Relaxed structures: Pnma Ni2Si(001) on P6322 CaTa4O11(11-20)

7 cells of Ni2Si(001) on 1 of CaTa4O11(11-20), with [2-10] along [1-100]; the film is strained by +4.8% and −1.1% in the plane and −1.4% along its normal. The learned potential PET-MAD placed the film on the substrate, for up to three pairs of terminations. DFT then relaxed up to 6 Å on each side of the interface, with the rest of the substrate held and the rest of the film rigid, and the same atoms of each slab alone.

The interface (12 Ca, 112 Ni, 132 O, 56 Si and 48 Ta atoms), relaxed in r2SCAN+rVV10:
360
Lattice="10.7429 0 0 0 12.2757 0 0 0 46.08" pbc="T T F"
O 5.37 0.006 6.793
O 3.036 1.627 6.886
O 7.697 10.645 6.891
O 2.901 10.46 7.348
O 7.832 1.821 7.356
Ta 3.602 0.031 7.491
Ta 7.137 12.245 7.492
O 10.485 1.807 7.613
O 0.252 10.463 7.612
O 4.649 6.042 7.983
O 6.097 6.24 7.984
Ta 10.742 12.272 8.121
Ca 1.851 3.229 8.351
O 1.816 5.648 8.416
O 8.926 6.63 8.415
Ca 8.885 9.044 8.354
O 1.81 0.277 8.566
Ta 8.912 2.917 8.571
Ta 1.831 9.356 8.568
O 8.928 11.999 8.57
O 10.365 4.225 8.724
O 0.378 8.052 8.726
O 7.659 4.176 9.195
O 3.086 8.096 9.188
O 4.067 0.08 9.333
Ta 0.002 6.137 9.303
O 6.657 12.199 9.326
Ta 3.465 6.107 9.522
Ta 7.286 6.167 9.522
O 3.392 4.188 9.989
O 7.35 8.088 9.99
O 8.831 1.957 10.137
O 1.916 10.316 10.134
O 0.001 12.274 10.105
O 5.372 6.136 10.28
Ta 2.008 0.11 10.57
O 2.268 1.956 10.557
O 8.469 10.322 10.56
Ta 8.736 12.165 10.573
O 9.465 6.08 10.788
O 1.272 6.192 10.792
Ta 5.371 0 10.855
O 5.07 1.913 11.03
O 5.671 10.361 11.031
O 7.213 5.664 11.537
O 3.528 6.615 11.534
O 7.167 0.5 11.589
Ta 3.614 3.138 11.625
Ta 7.125 9.136 11.625
O 3.574 11.776 11.591
Ca 7.158 3.138 11.697
Ca 3.582 9.139 11.698
O 1.324 0.019 12.339
O 5.093 4.186 12.267
O 5.646 8.091 12.269
O 9.418 12.26 12.341
Ta 5.371 6.138 12.455
O 2.318 4.222 12.586
O 8.425 8.054 12.586
Ta 1.932 6.138 12.701
Ta 8.811 6.138 12.701
O 8.717 4.222 13.093
O 0 6.138 13.121
O 2.026 8.054 13.093
O 5.371 0 13.151
O 3.346 1.916 13.179
O 7.397 10.359 13.179
Ta 3.439 0 13.571
Ta 7.303 0 13.571
O 7.69 1.916 13.686
O 3.053 10.359 13.686
Ta 0 0 13.816
O 4.041 6.138 13.919
O 6.702 6.138 13.919
O 10.45 1.916 14.093
O 0.293 10.359 14.093
O 1.79 0.428 14.687
Ca 1.79 3.069 14.687
Ta 8.952 3.069 14.687
O 1.79 5.71 14.687
O 8.952 6.566 14.687
Ta 1.79 9.207 14.687
Ca 8.952 9.207 14.687
O 8.952 11.848 14.687
O 10.45 4.222 15.28
O 0.293 8.054 15.28
O 4.041 0 15.454
O 6.702 0 15.454
Ta 0 6.138 15.557
O 7.69 4.222 15.687
O 3.053 8.054 15.687
Ta 3.439 6.138 15.802
Ta 7.303 6.138 15.802
O 3.346 4.222 16.194
O 5.371 6.138 16.222
O 7.397 8.054 16.194
O 0 0 16.252
O 8.717 1.916 16.28
O 2.026 10.359 16.28
Ta 1.932 0 16.672
Ta 8.811 0 16.672
O 2.318 1.916 16.787
O 8.425 10.359 16.787
Ta 5.371 0 16.918
O 1.33 6.138 17.02
O 9.413 6.138 17.02
O 5.079 1.916 17.194
O 5.664 10.359 17.194
O 7.162 0.428 17.788
Ta 3.581 3.069 17.788
Ca 7.162 3.069 17.788
O 7.162 5.71 17.788
O 3.581 6.566 17.788
Ca 3.581 9.207 17.788
Ta 7.162 9.207 17.788
O 3.581 11.848 17.788
O 5.079 4.222 18.381
O 5.664 8.054 18.381
O 1.33 0 18.556
O 9.413 0 18.556
Ta 5.371 6.138 18.658
O 2.318 4.222 18.788
O 8.425 8.054 18.788
Ta 1.932 6.138 18.903
Ta 8.811 6.138 18.903
O 8.717 4.222 19.295
O 0 6.138 19.323
O 2.026 8.054 19.295
O 5.371 0 19.353
O 3.346 1.916 19.381
O 7.397 10.359 19.381
Ta 3.439 0 19.773
Ta 7.303 0 19.773
O 7.674 1.927 19.835
O 3.065 10.336 19.868
O 4.009 6.113 20.097
O 6.685 6.137 20.102
Ta 0.038 12.274 20.123
O 10.424 1.913 20.281
O 0.295 10.323 20.261
Ca 1.727 2.973 20.821
O 1.789 5.644 20.84
O 8.928 6.596 20.826
Ca 8.993 9.26 20.841
Ta 8.927 3.048 20.871
Ta 1.788 9.23 20.88
O 8.952 11.854 20.909
O 1.823 0.412 20.956
O 10.426 4.198 21.434
O 4.219 0.015 21.521
O 0.311 8.025 21.462
O 6.795 0.05 21.698
Ta 10.723 6.12 21.692
O 7.597 4.207 21.834
O 3.08 8.011 21.885
Ta 3.374 6.143 21.984
Ta 7.318 6.077 21.975
O 7.336 8.114 22.228
O 3.297 4.048 22.326
O 8.608 1.943 22.439
O 5.326 6.111 22.389
O 10.685 12.25 22.435
O 2.001 10.297 22.478
Ta 8.704 0.086 22.979
O 9.278 6.097 23.016
O 1.413 6.028 23.096
O 8.547 10.388 23.109
Ta 5.31 12.199 23.083
Ta 1.72 12.059 23.3
O 2.171 1.726 23.424
O 5.756 10.344 23.362
O 4.974 1.831 23.559
Ta 7.282 9.129 23.808
Ta 3.49 3.03 23.883
Ca 7.068 2.882 24.047
O 7.098 5.795 23.982
O 3.531 6.442 24.009
Ca 3.621 9.343 23.973
O 3.64 11.733 23.964
O 7.045 0.292 24.175
O 5.613 8.128 24.445
O 5.009 4.222 24.497
O 9.531 0.598 24.671
Ta 5.333 6.196 24.683
O 8.814 4.09 24.814
O 8.398 7.941 24.76
O 1.172 11.462 24.905
O 2.324 4.135 25.029
Ta 8.834 5.973 25.019
Ta 1.872 6.059 25.084
O 10.723 6.288 25.067
O 2.046 8.051 25.249
Ni 7.424 11.897 26.082
Si 9.418 0.962 26.304
Ni 6.082 8.286 26.321
Ni 9.313 3.347 26.447
Ni 4.736 4.557 26.45
Ni 1.615 10.499 26.47
Ni 3.211 1.241 26.763
Ni 10.678 6.525 26.927
Si 1.658 8.189 26.907
Si 7.884 9.816 26.926
Si 5.175 2.392 27.029
Si 3.634 11.33 27.006
Ni 2.559 3.592 27.06
Si 6.397 6.112 27.106
Ni 4.122 6.92 27.206
Ni 0.742 0.28 27.265
Ni 7.333 1.805 27.294
Ni 5.649 10.469 27.348
Si 0.453 4.334 27.399
Ni 10.065 8.964 27.392
Ni 8.514 5.474 27.513
Ni 9.293 11.389 27.863
Ni 1.973 5.995 28.024
Ni 7.651 7.8 28.12
Ni 3.208 9.354 28.066
Ni 5.016 0.475 28.204
Ni 10.568 2.313 28.152
Ni 6.311 4.092 28.22
Si 7.103 12.046 28.367
Si 1.985 1.726 28.517
Si 8.412 3.364 28.548
Si 3.92 5.029 28.488
Si 5.296 8.538 28.476
Si 0.595 10.505 28.484
Si 9.651 7.055 28.739
Ni 4.066 2.77 29.055
Ni 2.586 11.739 29.068
Ni 1.014 8.136 29.151
Ni 8.706 1.139 29.321
Ni 10.195 4.693 29.333
Ni 5.676 6.386 29.287
Ni 7.203 9.931 29.255
Ni 1.833 3.858 29.605
Ni 6.423 2.058 29.725
Ni 3.4 7.324 29.7
Ni 4.843 10.73 29.73
Ni 0.283 0.295 29.759
Ni 9.515 9.135 29.832
Ni 7.933 5.577 29.857
Si 9.084 11.326 30.344
Si 4.527 0.721 30.405
Si 10.7 2.524 30.444
Si 1.508 6.033 30.361
Si 2.978 9.524 30.366
Si 6.057 4.248 30.475
Si 7.606 7.806 30.453
Ni 2.382 1.556 30.738
Ni 3.892 5.034 30.742
Ni 0.868 10.306 30.726
Ni 6.896 12.065 30.698
Ni 8.512 3.267 30.793
Ni 10.12 6.779 30.842
Ni 5.443 8.535 30.755
Ni 9.429 0.968 31.646
Ni 4.76 2.713 31.584
Ni 0.266 4.481 31.628
Ni 1.749 7.994 31.592
Ni 7.873 9.78 31.638
Ni 3.235 11.486 31.59
Ni 6.328 6.254 31.66
Si 1.092 0.002 31.924
Si 7.231 1.756 31.924
Si 2.627 3.51 31.924
Si 8.766 5.263 31.924
Si 4.162 7.017 31.924
Si 10.301 8.77 31.924
Si 5.696 10.524 31.924
Ni 5.372 0.456 32.621
Ni 0.768 2.209 32.621
Ni 6.907 3.963 32.621
Ni 2.303 5.717 32.621
Ni 8.442 7.47 32.621
Ni 3.838 9.224 32.621
Ni 9.976 10.978 32.621
Ni 3.07 1.336 33.182
Ni 9.209 3.09 33.182
Ni 4.605 4.843 33.182
Ni 0.001 6.597 33.182
Ni 6.14 8.351 33.182
Ni 1.535 10.104 33.182
Ni 7.674 11.858 33.182
Si 9.53 0.882 33.881
Si 4.926 2.635 33.881
Si 0.322 4.389 33.881
Si 6.46 6.143 33.881
Si 1.857 7.896 33.881
Si 7.995 9.65 33.881
Si 3.391 11.404 33.881
Ni 0.961 0.08 34.199
Ni 7.1 1.834 34.199
Ni 2.496 3.588 34.199
Ni 8.635 5.341 34.199
Ni 4.031 7.095 34.199
Ni 10.17 8.849 34.199
Ni 5.566 10.602 34.199
Ni 4.7 0.637 35.04
Ni 0.096 2.391 35.04
Ni 6.235 4.144 35.04
Ni 1.631 5.898 35.04
Ni 7.769 7.652 35.04
Ni 3.165 9.405 35.04
Ni 9.304 11.159 35.04
Si 2.264 1.604 35.391
Si 8.402 3.357 35.391
Si 3.798 5.111 35.391
Si 9.937 6.865 35.391
Si 5.333 8.618 35.391
Si 0.729 10.372 35.391
Si 6.868 12.126 35.391
Ni 8.738 1.147 36.064
Ni 4.134 2.901 36.064
Ni 10.272 4.654 36.064
Ni 5.668 6.408 36.064
Ni 1.064 8.162 36.064
Ni 7.203 9.915 36.064
Ni 2.599 11.669 36.064
Ni 0.294 0.252 36.573
Ni 6.433 2.006 36.573
Ni 1.829 3.76 36.573
Ni 7.968 5.513 36.573
Ni 3.364 7.267 36.573
Ni 9.503 9.021 36.573
Ni 4.899 10.774 36.573
Si 4.537 0.72 37.289
Si 10.675 2.474 37.289
Si 6.071 4.228 37.289
Si 1.467 5.981 37.289
Si 7.606 7.735 37.289
Si 3.002 9.489 37.289
Si 9.141 11.242 37.289
Ni 2.449 1.503 37.691
Ni 8.588 3.257 37.691
Ni 3.984 5.011 37.691
Ni 10.123 6.764 37.691
Ni 5.519 8.518 37.691
Ni 0.915 10.272 37.691
Ni 7.053 12.025 37.691
Ni 9.347 0.955 38.476
Ni 4.742 2.709 38.476
Ni 0.138 4.462 38.476
Ni 6.277 6.216 38.476
Ni 1.673 7.97 38.476
Ni 7.812 9.723 38.476
Ni 3.208 11.477 38.476
Si 0.997 0.021 38.816
Si 7.136 1.774 38.816
Si 2.532 3.528 38.816
Si 8.671 5.282 38.816
Si 4.067 7.035 38.816
Si 10.205 8.789 38.816
Si 5.601 10.543 38.816
Ni 5.338 0.448 39.325
Ni 0.734 2.202 39.325
Ni 6.872 3.955 39.325
Ni 2.268 5.709 39.325
Ni 8.407 7.463 39.325
Ni 3.803 9.216 39.325
Ni 9.942 10.97 39.325

The strained slab of Pnma Ni2Si(001) alone (112 Ni and 56 Si atoms), relaxed in r2SCAN+rVV10:
168
Lattice="10.7429 0 0 0 12.2757 0 0 0 25.92" pbc="T T F"
Ni 3.033 1.325 6.542
Ni 4.571 4.837 6.546
Ni 10.707 6.582 6.546
Ni 1.497 10.092 6.544
Ni 9.174 3.074 6.553
Ni 6.104 8.34 6.555
Ni 7.64 11.846 6.555
Si 9.461 0.886 7.031
Si 4.847 2.646 7.03
Si 0.25 4.393 7.031
Si 6.391 6.15 7.03
Si 1.78 7.903 7.029
Si 7.924 9.656 7.031
Si 3.313 11.412 7.03
Ni 0.906 0.088 7.4
Ni 7.036 1.844 7.4
Ni 2.44 3.598 7.4
Ni 8.577 5.348 7.4
Ni 3.969 7.107 7.399
Ni 10.112 8.856 7.399
Ni 5.502 10.614 7.4
Ni 4.746 0.635 8.182
Ni 0.152 2.384 8.184
Ni 6.284 4.141 8.183
Ni 1.682 5.893 8.183
Ni 7.825 7.646 8.183
Ni 3.212 9.403 8.182
Ni 9.359 11.152 8.184
Si 2.24 1.613 8.571
Si 8.368 3.366 8.575
Si 3.77 5.122 8.572
Si 9.91 6.872 8.572
Si 5.297 8.631 8.576
Si 0.703 10.38 8.572
Si 6.831 12.137 8.575
Ni 8.746 1.139 9.273
Ni 4.144 2.896 9.277
Ni 10.281 4.645 9.274
Ni 5.679 6.404 9.274
Ni 1.073 8.154 9.276
Ni 7.212 9.909 9.273
Ni 2.608 11.663 9.277
Ni 0.304 0.285 9.817
Ni 6.444 2.041 9.819
Ni 1.84 3.794 9.817
Ni 7.979 5.547 9.818
Ni 3.376 7.303 9.818
Ni 9.514 9.055 9.817
Ni 4.91 10.81 9.819
Si 4.551 0.756 10.473
Si 10.691 2.508 10.473
Si 6.086 4.263 10.473
Si 1.483 6.016 10.473
Si 7.621 7.769 10.473
Si 3.017 9.524 10.473
Si 9.156 11.276 10.473
Ni 2.403 1.527 10.816
Ni 8.544 3.279 10.816
Ni 3.938 5.034 10.816
Ni 10.078 6.787 10.816
Ni 5.475 8.541 10.817
Ni 0.869 10.295 10.816
Ni 7.009 12.048 10.816
Ni 9.43 0.974 11.685
Ni 4.827 2.728 11.686
Ni 0.222 4.481 11.685
Ni 6.361 6.235 11.685
Ni 1.757 7.989 11.685
Ni 7.896 9.742 11.685
Ni 3.292 11.496 11.686
Si 1.116 -0.001 11.983
Si 7.255 1.753 11.983
Si 2.651 3.507 11.983
Si 8.789 5.26 11.983
Si 4.185 7.014 11.983
Si 10.324 8.768 11.983
Si 5.72 10.521 11.983
Ni 5.396 0.453 12.681
Ni 0.792 2.207 12.681
Ni 6.931 3.96 12.681
Ni 2.327 5.714 12.681
Ni 8.465 7.468 12.681
Ni 3.861 9.221 12.681
Ni 10 10.975 12.681
Ni 3.094 1.333 13.241
Ni 9.232 3.087 13.241
Ni 4.628 4.84 13.241
Ni 0.024 6.594 13.241
Ni 6.163 8.348 13.241
Ni 1.559 10.101 13.241
Ni 7.698 11.855 13.241
Si 9.553 0.879 13.941
Si 4.949 2.633 13.941
Si 0.345 4.386 13.941
Si 6.484 6.14 13.941
Si 1.88 7.894 13.941
Si 8.019 9.648 13.941
Si 3.415 11.401 13.941
Ni 0.985 0.078 14.259
Ni 7.124 1.831 14.259
Ni 2.52 3.585 14.259
Ni 8.659 5.339 14.259
Ni 4.054 7.092 14.259
Ni 10.193 8.846 14.259
Ni 5.589 10.6 14.259
Ni 4.723 0.634 15.1
Ni 0.119 2.388 15.1
Ni 6.258 4.142 15.1
Ni 1.654 5.895 15.1
Ni 7.793 7.649 15.1
Ni 3.189 9.403 15.1
Ni 9.328 11.156 15.1
Si 2.287 1.601 15.45
Si 8.426 3.355 15.45
Si 3.822 5.108 15.45
Si 9.96 6.862 15.45
Si 5.356 8.616 15.45
Si 0.752 10.369 15.45
Si 6.891 12.123 15.45
Ni 8.761 1.144 16.124
Ni 4.157 2.898 16.124
Ni 10.296 4.652 16.124
Ni 5.692 6.405 16.124
Ni 1.088 8.159 16.124
Ni 7.226 9.913 16.124
Ni 2.623 11.666 16.124
Ni 0.318 0.249 16.633
Ni 6.457 2.003 16.633
Ni 1.853 3.757 16.633
Ni 7.991 5.51 16.633
Ni 3.387 7.264 16.633
Ni 9.526 9.018 16.633
Ni 4.922 10.771 16.633
Si 4.56 0.718 17.349
Si 10.699 2.471 17.349
Si 6.095 4.225 17.349
Si 1.491 5.979 17.349
Si 7.63 7.732 17.349
Si 3.026 9.486 17.349
Si 9.164 11.24 17.349
Ni 2.473 1.501 17.751
Ni 8.612 3.254 17.751
Ni 4.008 5.008 17.751
Ni 10.146 6.762 17.751
Ni 5.542 8.515 17.751
Ni 0.938 10.269 17.751
Ni 7.077 12.023 17.751
Ni 9.37 0.952 18.536
Ni 4.766 2.706 18.536
Ni 0.162 4.46 18.536
Ni 6.301 6.213 18.536
Ni 1.697 7.967 18.536
Ni 7.835 9.721 18.536
Ni 3.231 11.474 18.536
Si 1.021 0.018 18.876
Si 7.16 1.772 18.876
Si 2.555 3.526 18.876
Si 8.694 5.279 18.876
Si 4.09 7.033 18.876
Si 10.229 8.786 18.876
Si 5.625 10.54 18.876
Ni 5.361 0.446 19.385
Ni 0.757 2.199 19.385
Ni 6.896 3.953 19.385
Ni 2.292 5.707 19.385
Ni 8.431 7.46 19.385
Ni 3.827 9.214 19.385
Ni 9.965 10.967 19.385
